Relaxed point defects in YBa6O7 (R-3)

Each is one defect in a periodic cell, named by the atoms that it adds and removes. Nearby atoms may have rearranged, and its site needn't be the most stable one. Unless it was free, the lattice is the bulk crystal's, which may come from another functional.

One O vacancy (Ba24O27Y4), relaxed in r2SCAN+rVV10:
55
Lattice="5.0368 8.7241 0 -10.0737 0 0 20.1474 11.6321 12.4512" pbc="T T T"
Ba -3.614 1.229 0.011
Ba -7.203 2.515 0.011
Ba -4.294 4.98 0.011
O 0.635 1.801 1.356
O -3.795 7.274 1.356
O 3.16 8.374 1.356
O 0 5.816 1.556
O -3.154 3.281 1.744
O 3.773 4.353 1.744
O -0.619 9.815 1.744
Ba 4.311 6.585 2.983
Ba 7.253 9.165 2.983
Ba 3.547 10.423 2.983
Y 5.037 2.908 3.112
Ba 1.418 4.136 3.163
Ba -2.164 5.428 3.163
Ba 0.746 7.884 3.163
O 5.676 4.707 4.467
O 1.238 10.179 4.467
O 8.196 11.286 4.467
O 1.877 6.162 4.871
O 8.835 7.269 4.871
O 4.398 12.741 4.871
Y 10.074 5.816 6.226
Ba 9.328 9.564 6.175
Ba 12.238 12.02 6.175
Ba 8.655 13.312 6.175
Ba 6.527 7.025 6.355
Ba 2.821 8.283 6.355
Ba 5.763 10.864 6.355
O 10.692 7.633 7.594
O 6.301 13.096 7.594
O 13.227 14.167 7.594
O 10.074 11.632 7.782
O 6.914 9.074 7.983
O 13.869 10.174 7.983
O 9.439 15.648 7.983
Ba 14.368 12.468 9.328
Ba 17.277 14.933 9.328
Ba 13.687 16.219 9.328
Ba 11.514 9.974 9.371
Ba 7.918 11.214 9.371
Ba 10.79 13.708 9.371
Y 20.147 17.448 9.364
O 15.742 10.541 10.72
O 11.332 15.993 10.72
O 18.258 17.087 10.72
O 15.111 14.54 10.895
O 11.963 11.994 11.069
O 18.889 13.088 11.069
O 14.479 18.539 11.069
Y 10.074 11.632 12.426
Ba 19.431 15.372 12.419
Ba 22.303 17.866 12.419
Ba 18.707 19.106 12.419
